Relaxed structures from a DFT study of tBuNH2 adsorbed on α-cristobalite SiO2(101) with 2.4 OSiMe3 and 2.4 OH per nm²

They can include metastable forms and reference structures, such as a clean host or a free molecule. Learned potentials proposed many of the starting structures, and made any amorphous part.

A slab (C16H59NO64Si36), relaxed in r2SCAN+rVV10 with the first 40 atoms held:
176
Lattice="12.8567 0 0 -2.0524 12.6918 0 0 0 33" pbc="T T F"
H 7.08 2.814 5
H 3.353 5.987 5
H -0.375 9.16 5
H 8.755 12.333 5
H 1.73 0.184 5.474
H 10.859 3.357 5.474
H 7.132 6.53 5.474
H 3.405 9.703 5.474
O 5.86 1.102 6.332
O 2.133 4.275 6.332
O 11.262 7.448 6.332
O 7.535 10.621 6.332
Si 6.589 2.542 6.355
Si 2.862 5.715 6.355
Si -0.866 8.888 6.355
Si 8.264 12.061 6.355
Si 2.254 0.294 6.843
O 9.267 0.518 6.773
Si 11.383 3.467 6.843
O 5.539 3.691 6.773
Si 7.656 6.64 6.843
O 1.812 6.864 6.773
Si 3.929 9.813 6.843
O 10.941 10.037 6.773
O 0 2.816 6.898
O 9.129 5.989 6.898
O 5.402 9.162 6.898
O 1.675 12.335 6.898
Si 5.232 0.017 7.345
O 2.383 1.84 7.29
Si 1.505 3.19 7.345
O 11.512 5.013 7.29
Si 10.634 6.363 7.345
O 7.785 8.186 7.29
Si 6.907 9.536 7.345
O 4.058 11.358 7.29
O 7.806 2.577 7.414
O 4.078 5.75 7.414
O 0.351 8.923 7.414
O 9.48 12.096 7.414
Si 9.105 1.723 7.832
Si 5.378 4.894 7.841
Si 1.647 8.065 7.84
O 10.411 2.672 7.866
O 6.682 5.848 7.865
O 2.955 9.014 7.866
Si 10.78 11.234 7.853
O -0.776 12.194 7.865
O 5.234 0.613 8.849
O 1.555 3.801 8.845
O 10.663 7.013 8.83
O 6.928 10.171 8.838
O 8.9 1.119 9.308
O 5.204 4.294 9.327
O 1.422 7.447 9.31
O 10.608 10.624 9.339
O 9.653 5.046 10.182
O 5.832 8.244 10.205
O 0.564 1.864 10.298
Si 1.17 3.362 10.349
Si 10.265 6.538 10.322
Si 6.493 9.714 10.325
Si 4.841 0.192 10.363
O 2.123 11.418 10.355
O 11.144 0.593 10.633
O 3.632 6.868 10.643
Si 9.638 1.155 10.738
O 7.415 3.784 10.727
Si 5.908 4.351 10.778
Si 2.144 7.492 10.752
O -0.09 10.058 10.816
Si -1.595 10.631 10.821
O 0.042 4.356 10.942
O 3.773 1.245 10.966
O 9.142 7.504 10.973
O 5.407 10.727 10.963
Si 8.923 4.061 11.24
Si 5.093 7.229 11.226
O 6.172 0.28 11.276
Si 12.603 0.862 11.271
O 9.719 2.661 11.325
O 2.448 3.456 11.329
O 5.963 5.871 11.346
O 11.557 6.573 11.283
O 2.263 8.997 11.313
O 7.77 9.722 11.304
Si 1.404 10.38 11.388
O -1.541 12.145 11.402
O 8.789 0.217 11.725
O 5.049 3.434 11.777
Si -0.063 5.698 11.842
O 1.288 6.578 11.767
O 10.345 9.708 11.781
Si 5.346 12.089 11.839
Si 3.689 2.57 11.878
Si 8.987 8.839 11.887
O 8.999 4.688 12.734
O 5.026 7.859 12.722
O 12.531 1.462 12.788
H 4.536 8.681 12.832
H 12.206 2.361 12.906
H 8.489 5.485 12.906
O 1.441 10.875 12.9
O 3.472 2.194 13.43
H 7.776 2.163 13.421
O -0.281 5.273 13.379
O 8.681 8.432 13.41
H 0.792 11.495 13.395
O 5.149 11.777 13.403
H -0.369 8.321 13.623
H 3.443 5.311 13.7
H 6.703 6.08 13.804
H 10.817 7.778 13.792
H 1.405 0.391 13.876
H 6.081 1.954 13.86
H -1.638 10.385 13.937
C 7.104 1.837 14.219
H 5.024 4.68 14.167
H 10.238 11.828 14.22
H 9.906 0.438 14.349
C -1.078 7.826 14.295
H 6.265 9.888 14.25
H 0.932 3.757 14.439
N -0.053 12.441 14.394
C 3.987 4.785 14.49
Si 7.497 0.082 14.708
C 7.251 6.295 14.724
C 10.861 11.069 14.7
H 2.733 0.309 14.814
Si 3.269 3.104 14.812
Si -0.43 6.167 14.779
Si 7.86 8.052 14.801
H 8.04 5.555 14.866
H 1.899 6.968 14.889
H 1.034 2.132 15.094
H 7.258 2.525 15.055
C 6.428 9.208 15.085
C 9.305 0.027 15.165
C 1.45 3.133 15.166
H -1.192 8.464 15.169
H 5.507 8.638 15.227
H 0.551 10.067 15.332
H 10.315 5.057 15.389
H 3.974 5.421 15.377
H 10.235 10.511 15.395
C -0.838 11.732 15.43
H 7.62 11.715 15.376
H 6.539 6.157 15.542
C 1.207 6.511 15.601
H 3.302 12.119 15.693
C 11.289 5.175 15.867
H 9.488 0.645 16.05
H 11.699 4.175 16.026
H 1.696 5.65 16.05
H 6.593 9.808 15.982
H -0.083 0.662 16.087
H 5.231 2.262 16.1
C 0.098 10.717 16.081
C 4.332 12.139 16.057
C 4.151 2.29 16.239
H 1.232 3.509 16.168
H 9.854 7.508 16.209
C 8.975 8.144 16.294
H 4.601 11.119 16.336
H 3.816 1.27 16.436
H 1.029 7.246 16.393
H 9.299 9.156 16.538
C -1.396 12.668 16.506
H 0.903 11.231 16.615
H 11.142 5.634 16.847
H -0.442 10.105 16.807
H 6.419 0.069 16.954
H 1.449 0.563 16.977
H 3.946 2.87 17.144
H 8.389 7.781 17.144
H -1.891 12.084 17.285

A slab (C16H59NO64Si36), relaxed in r2SCAN+rVV10 with the first 40 atoms held:
176
Lattice="12.8567 0 0 -2.0524 12.6918 0 0 0 33" pbc="T T F"
H 7.08 2.814 5
H 3.353 5.987 5
H -0.375 9.16 5
H 8.755 12.333 5
H 1.73 0.184 5.474
H 10.859 3.357 5.474
H 7.132 6.53 5.474
H 3.405 9.703 5.474
O 5.86 1.102 6.332
O 2.133 4.275 6.332
O 11.262 7.448 6.332
O 7.535 10.621 6.332
Si 6.589 2.542 6.355
Si 2.862 5.715 6.355
Si -0.866 8.888 6.355
Si 8.264 12.061 6.355
Si 2.254 0.294 6.843
O 9.267 0.518 6.773
Si 11.383 3.467 6.843
O 5.539 3.691 6.773
Si 7.656 6.64 6.843
O 1.812 6.864 6.773
Si 3.929 9.813 6.843
O 10.941 10.037 6.773
O 0 2.816 6.898
O 9.129 5.989 6.898
O 5.402 9.162 6.898
O 1.675 12.335 6.898
Si 5.232 0.017 7.345
O 2.383 1.84 7.29
Si 1.505 3.19 7.345
O 11.512 5.013 7.29
Si 10.634 6.363 7.345
O 7.785 8.186 7.29
Si 6.907 9.536 7.345
O 4.058 11.358 7.29
O 7.806 2.577 7.414
O 4.078 5.75 7.414
O 0.351 8.923 7.414
O 9.48 12.096 7.414
Si 1.651 8.075 7.827
Si 9.101 1.717 7.851
O 10.408 2.669 7.868
Si 5.375 4.892 7.853
O 6.684 5.838 7.866
O 2.959 9.018 7.865
Si 10.773 11.236 7.852
O -0.774 12.185 7.865
O 5.301 0.628 8.843
O 10.713 6.961 8.842
O 7.032 10.159 8.823
O 1.462 3.78 8.866
O 8.863 1.138 9.339
O 1.416 7.513 9.31
O 10.54 10.642 9.336
O 5.148 4.338 9.355
O 5.767 8.286 10.146
O 9.47 5.121 10.248
O 1.894 11.527 10.169
Si 4.734 0.244 10.303
Si 10.162 6.585 10.307
Si 6.453 9.747 10.261
O 0.278 1.979 10.367
Si 0.986 3.428 10.38
O 5.337 10.843 10.645
O 9.058 7.69 10.718
Si 9.462 1.188 10.84
O 3.704 1.383 10.785
O 3.548 7.005 10.764
Si 2.069 7.637 10.773
Si -1.722 10.723 10.838
O 10.95 0.58 10.852
O 7.249 3.824 10.851
Si 5.755 4.428 10.852
O -0.233 10.093 10.852
O -0.057 4.523 10.975
Si 8.763 4.126 11.316
Si 5.043 7.354 11.261
O 2.162 9.164 11.314
Si 1.269 10.513 11.269
O 5.919 0.155 11.404
Si 12.436 0.937 11.41
O 9.531 2.711 11.396
O 2.263 3.478 11.372
O 5.836 5.952 11.399
O 11.341 6.626 11.411
O 7.607 9.765 11.389
O -1.613 12.246 11.359
O 1.121 6.785 11.736
O 8.508 0.3 11.804
Si 3.53 2.596 11.839
O 4.84 3.548 11.849
Si 8.898 8.879 11.806
O 10.194 9.844 11.82
Si 5.187 11.987 11.773
Si -0.179 5.847 11.895
O 5.058 8.093 12.701
O 1.341 11.191 12.747
O 8.844 4.782 12.809
H 4.898 9.045 12.755
O 12.445 1.47 12.909
H 8.643 5.722 12.897
H 0.884 12.03 12.875
O 8.673 8.169 13.228
O 5.061 11.189 13.174
O 3.295 1.963 13.295
H 11.81 2.131 13.372
H 0.176 8.766 13.352
O -0.24 5.603 13.498
H 2.685 5.764 13.901
H 2.699 7.516 13.927
H 10.402 3.779 14
H 5.135 0.625 14.056
H 6.761 1.257 14.225
H 8.964 1.539 14.244
H -1.3 8.347 14.204
C -0.211 8.358 14.285
N 11.06 3.127 14.423
C 2.333 6.636 14.458
H 1.335 4.003 14.579
Si 0.468 6.655 14.611
C 6.029 0.586 14.677
H 0.656 2.385 14.699
H 11.844 3.69 14.735
H 2.506 10.3 14.653
Si 4.636 11.551 14.746
Si 3.042 2.24 14.911
H 8.447 3.082 14.935
H 10.312 6.473 14.946
H 6.339 7.022 14.94
Si 8.504 8.18 14.875
H 6.078 8.751 14.901
H 11.17 0.492 14.954
H 8.831 10.621 14.986
C 8.98 2.152 15.149
C 1.402 3.058 15.115
H 5.367 3.139 15.141
H 0.066 9.053 15.083
H 1.951 0.104 15.345
H 4.143 4.395 15.304
C 6.713 7.975 15.322
H 3.82 9.283 15.266
C 3.389 10.288 15.294
H 8.749 5.784 15.368
H 2.808 6.62 15.442
H 10.325 9.782 15.385
H 6.981 11.996 15.405
C 9.387 6.662 15.492
C 9.242 9.762 15.52
C 10.414 2.434 15.566
C 4.387 3.361 15.561
H 1.628 12.575 15.617
C 2.854 0.579 15.743
H 5.79 0.974 15.667
C 11.152 1.124 15.843
H 8.446 1.622 15.937
C 6.128 11.492 15.857
H 12.185 1.311 16.139
H 6.428 10.478 16.114
H 1.179 3.229 16.171
C 0.011 6.113 16.336
H 3.073 10.477 16.324
H 11.821 5.838 16.447
H 6.592 7.976 16.409
H 9.627 6.75 16.554
H 9.03 9.903 16.583
H 10.663 0.58 16.654
H 4.461 3.305 16.65
H 9.92 4.243 16.666
H 0.623 5.277 16.675
H 2.69 0.719 16.816
C 10.433 3.295 16.83
H 5.897 12.013 16.791
H 0.204 6.952 17.012
H 11.46 3.507 17.135
H 9.939 2.775 17.655

A slab (C16H59NO64Si36), relaxed in r2SCAN+rVV10 with the first 40 atoms held:
176
Lattice="12.8567 0 0 -2.0524 12.6918 0 0 0 33" pbc="T T F"
H 7.08 2.814 5
H 3.353 5.987 5
H -0.375 9.16 5
H 8.755 12.333 5
H 1.73 0.184 5.474
H 10.859 3.357 5.474
H 7.132 6.53 5.474
H 3.405 9.703 5.474
O 5.86 1.102 6.332
O 2.133 4.275 6.332
O 11.262 7.448 6.332
O 7.535 10.621 6.332
Si 6.589 2.542 6.355
Si 2.862 5.715 6.355
Si -0.866 8.888 6.355
Si 8.264 12.061 6.355
Si 2.254 0.294 6.843
O 9.267 0.518 6.773
Si 11.383 3.467 6.843
O 5.539 3.691 6.773
Si 7.656 6.64 6.843
O 1.812 6.864 6.773
Si 3.929 9.813 6.843
O 10.941 10.037 6.773
O 0 2.816 6.898
O 9.129 5.989 6.898
O 5.402 9.162 6.898
O 1.675 12.335 6.898
Si 5.232 0.017 7.345
O 2.383 1.84 7.29
Si 1.505 3.19 7.345
O 11.512 5.013 7.29
Si 10.634 6.363 7.345
O 7.785 8.186 7.29
Si 6.907 9.536 7.345
O 4.058 11.358 7.29
O 7.806 2.577 7.414
O 4.078 5.75 7.414
O 0.351 8.923 7.414
O 9.48 12.096 7.414
Si 9.105 1.728 7.824
Si 1.648 8.063 7.85
O 10.414 2.671 7.865
Si 5.372 4.891 7.851
O 6.682 5.839 7.865
O 2.954 9.016 7.867
Si 10.777 11.236 7.854
O -0.771 12.184 7.866
O 5.303 0.615 8.842
O 1.615 3.814 8.825
O 10.696 6.989 8.836
O 6.881 10.123 8.871
O 8.866 1.15 9.299
O 5.136 4.305 9.337
O 1.422 7.482 9.339
O 10.553 10.672 9.352
O 0.425 1.895 10.149
O 9.39 5.142 10.122
Si 4.78 0.221 10.313
Si 1.073 3.373 10.272
Si 10.148 6.564 10.293
O 5.697 8.3 10.33
O 2.041 11.445 10.253
Si 6.412 9.746 10.383
O 11.032 0.643 10.707
Si 9.55 1.264 10.747
O -0.064 4.429 10.705
O 3.678 1.312 10.76
O 7.241 3.745 10.811
Si 5.751 4.374 10.83
Si 2.022 7.52 10.84
O 9.098 7.665 10.82
O -0.192 10.152 10.839
O 3.513 6.921 10.861
Si -1.695 10.736 10.851
O 5.371 10.832 11
Si 12.517 0.973 11.246
Si 8.752 4.14 11.223
O 9.638 2.79 11.286
Si 1.317 10.457 11.317
O 5.983 0.264 11.389
O 2.247 3.416 11.377
O 5.857 5.892 11.375
O 11.349 6.482 11.37
Si 5.003 7.283 11.399
O 2.081 9.039 11.411
O 7.676 9.764 11.394
O -1.621 12.255 11.413
O 8.624 0.4 11.722
Si 3.526 2.527 11.819
O 4.83 3.481 11.818
Si -0.204 5.621 11.785
O 1.078 6.61 11.789
O 10.258 9.834 11.836
Si 8.945 8.887 11.869
Si 5.258 12.177 11.892
O 12.507 1.708 12.687
O 8.826 4.826 12.695
H 12.298 2.649 12.753
H 8.279 5.605 12.84
O 1.391 11.121 12.807
O 5.046 7.861 12.883
H 1.171 12.056 12.895
H 7.483 2.41 13.242
O -0.359 4.901 13.225
O 3.288 1.858 13.257
O 8.747 8.283 13.344
H 4.426 8.525 13.368
O 5.188 11.972 13.5
H -0.494 7.741 13.723
H 3.016 10.164 13.947
H 8.128 12.318 13.876
H 10.093 1.374 13.973
H 10.676 7.359 13.989
H 6.361 9.827 14.094
H 6.071 2 14.199
C 7.161 2.043 14.217
H 6.444 6.343 14.169
H 1.609 7.933 14.279
C 11.667 7.285 14.43
N 3.686 9.541 14.393
C 9.773 0.452 14.462
Si 7.907 0.378 14.592
H 9.898 4.427 14.738
Si -0.736 5.511 14.735
H 4.453 10.136 14.684
H 0.686 2.708 14.821
Si 8.021 8.161 14.831
H 0.814 0.965 14.936
Si 3.059 1.973 14.893
H 3.488 4.395 14.876
H 7.919 5.697 14.944
H 1.082 9.498 14.907
H 7.464 2.787 14.96
C 7.182 6.504 14.956
H 3.823 6.933 15.016
C 6.926 9.64 15.004
H 4.792 0.211 15.113
C 1.62 8.581 15.158
H 7.551 10.512 15.205
C 1.247 1.902 15.29
H -1.169 7.889 15.334
H 4.934 3.531 15.383
C 10.747 4.463 15.421
H 1.646 5.753 15.422
H 10.239 0.424 15.451
C 3.847 3.556 15.477
H 1.13 12.276 15.457
C 3.845 0.442 15.603
H 11.102 3.439 15.574
C 3.049 8.887 15.563
H 6.235 9.531 15.842
C 0.731 5.377 15.877
H 6.659 6.431 15.913
C 3.801 7.597 15.881
H 1.091 8.078 15.965
H 0.906 4.352 16.201
H 4.835 7.812 16.156
H 9.906 9.119 16.162
C 9.22 8.275 16.257
C 5.403 12.565 16.329
H 1.098 1.961 16.373
H 10.405 4.837 16.391
H 9.803 7.37 16.421
H 3.598 3.77 16.519
H 4.338 12.396 16.476
H 2.543 10.732 16.593
H 4.029 0.537 16.676
H 3.33 7.076 16.717
H 5.941 11.675 16.654
H 0.54 5.974 16.773
C 3.059 9.792 16.795
H 7.752 0.692 16.991
H 4.081 10.021 17.103
H 8.616 8.445 17.155
H 2.559 9.301 17.633

A slab (C16H59NO64Si36), relaxed in r2SCAN+rVV10 with the first 40 atoms held:
176
Lattice="12.8567 0 0 -2.0524 12.6918 0 0 0 33" pbc="T T F"
H 7.08 2.814 5
H 3.353 5.987 5
H -0.375 9.16 5
H 8.755 12.333 5
H 1.73 0.184 5.474
H 10.859 3.357 5.474
H 7.132 6.53 5.474
H 3.405 9.703 5.474
O 5.86 1.102 6.332
O 2.133 4.275 6.332
O 11.262 7.448 6.332
O 7.535 10.621 6.332
Si 6.589 2.542 6.355
Si 2.862 5.715 6.355
Si -0.866 8.888 6.355
Si 8.264 12.061 6.355
Si 2.254 0.294 6.843
O 9.267 0.518 6.773
Si 11.383 3.467 6.843
O 5.539 3.691 6.773
Si 7.656 6.64 6.843
O 1.812 6.864 6.773
Si 3.929 9.813 6.843
O 10.941 10.037 6.773
O 0 2.816 6.898
O 9.129 5.989 6.898
O 5.402 9.162 6.898
O 1.675 12.335 6.898
Si 5.232 0.017 7.345
O 2.383 1.84 7.29
Si 1.505 3.19 7.345
O 11.512 5.013 7.29
Si 10.634 6.363 7.345
O 7.785 8.186 7.29
Si 6.907 9.536 7.345
O 4.058 11.358 7.29
O 7.806 2.577 7.414
O 4.078 5.75 7.414
O 0.351 8.923 7.414
O 9.48 12.096 7.414
Si 9.105 1.729 7.825
Si 5.372 4.891 7.85
Si 1.646 8.063 7.846
O 10.415 2.671 7.864
O 6.682 5.839 7.865
O 2.953 9.014 7.868
Si 10.775 11.236 7.852
O -0.771 12.183 7.866
O 5.306 0.614 8.843
O 1.607 3.809 8.834
O 10.719 6.997 8.831
O 6.881 10.106 8.877
O 8.874 1.154 9.302
O 5.136 4.306 9.335
O 1.416 7.46 9.326
O 10.54 10.665 9.345
O 9.475 5.101 10.093
O 0.505 1.85 10.165
Si 4.834 0.191 10.325
Si 1.125 3.338 10.296
Si 10.197 6.537 10.285
O 2.119 11.405 10.262
O 5.769 8.264 10.382
Si 6.455 9.725 10.402
O 11.077 0.655 10.659
Si 9.585 1.247 10.739
O 7.287 3.754 10.742
O -0.156 10.147 10.744
O 3.71 1.243 10.811
O -0.022 4.357 10.795
Si 5.787 4.353 10.814
O 3.542 6.901 10.801
Si 2.045 7.489 10.81
O 9.121 7.605 10.827
Si -1.667 10.7 10.826
O 5.415 10.796 11.035
Si 12.556 0.938 11.239
Si 8.79 4.127 11.193
O 9.655 2.767 11.304
Si 1.336 10.428 11.289
O 6.059 0.254 11.369
O 2.325 3.384 11.375
O 5.865 5.859 11.396
O 11.409 6.466 11.352
Si 5.011 7.25 11.402
O 2.085 9.002 11.392
O 7.748 9.75 11.377
O -1.613 12.207 11.423
O 8.699 0.349 11.714
Si 3.593 2.486 11.837
O 4.908 3.423 11.8
Si -0.162 5.602 11.813
O 1.139 6.567 11.785
O 10.331 9.756 11.815
Si 8.994 8.845 11.86
Si 5.314 12.154 11.91
O 8.836 4.844 12.65
O 12.537 1.667 12.686
H 12.257 2.588 12.737
H 8.331 5.657 12.756
O 1.343 11.041 12.797
O 4.955 7.867 12.876
H 1.098 11.965 12.919
O 3.386 1.861 13.306
H 7.706 2.466 13.275
O -0.331 4.973 13.292
O 8.791 8.238 13.334
H 4.098 7.994 13.412
O 5.237 11.985 13.514
H 2.128 8.863 13.741
H 8.177 12.33 13.827
H 10.96 7.635 13.88
H -0.148 7.827 13.883
H 10.164 1.379 14
H 6.175 2.017 14.006
H 6.224 9.661 14.114
C 7.251 2.067 14.182
H 6.424 6.366 14.156
H 3.081 4.753 14.308
H 2.175 7.348 14.329
N 2.688 8.225 14.302
C 9.835 0.441 14.453
C -0.995 7.439 14.457
Si 7.965 0.392 14.592
H 4.713 4.207 14.703
H 9.828 4.657 14.672
H 0.662 2.612 14.759
Si -0.748 5.623 14.772
Si 8.039 8.143 14.812
Si 3.138 2.335 14.88
H 7.872 5.664 14.924
C 7.17 6.501 14.942
H 7.438 2.791 14.98
C 3.66 4.12 14.987
C 6.909 9.593 14.957
H 4.355 10.167 14.98
H 7.499 10.511 15
H 2.724 10.815 14.955
H 1.124 0.952 15.06
C 1.363 1.989 15.31
H 10.31 0.365 15.435
C 10.646 4.659 15.39
H -1.048 8.017 15.377
H 10.956 3.62 15.543
C 3.411 10.179 15.516
H 4.18 0.239 15.688
H 1.559 5.841 15.742
C 2.833 8.785 15.669
H 0.808 9.536 15.84
H 6.645 6.45 15.9
H 4.726 7.774 15.89
H 6.323 9.533 15.875
C 4.193 1.287 15.997
H 5.23 1.621 16.012
H 3.552 4.516 15.998
C 0.614 5.377 16.018
H 9.897 9.147 16.134
H 0.804 4.321 16.201
C 9.251 8.271 16.223
H 9.877 7.389 16.346
H 1.19 2.121 16.381
H 10.282 5.032 16.35
C 3.79 7.88 16.437
C 1.494 8.896 16.4
C 5.501 12.631 16.352
H 1.026 7.923 16.535
H 3.57 10.62 16.5
H 3.364 6.883 16.577
H 5.942 11.678 16.644
H 4.435 12.598 16.562
H 7.994 0.715 16.987
H 3.812 1.333 17.021
H 0.294 5.82 16.966
H 8.663 8.388 17.139
H 4.002 8.296 17.425
H 1.643 9.341 17.387
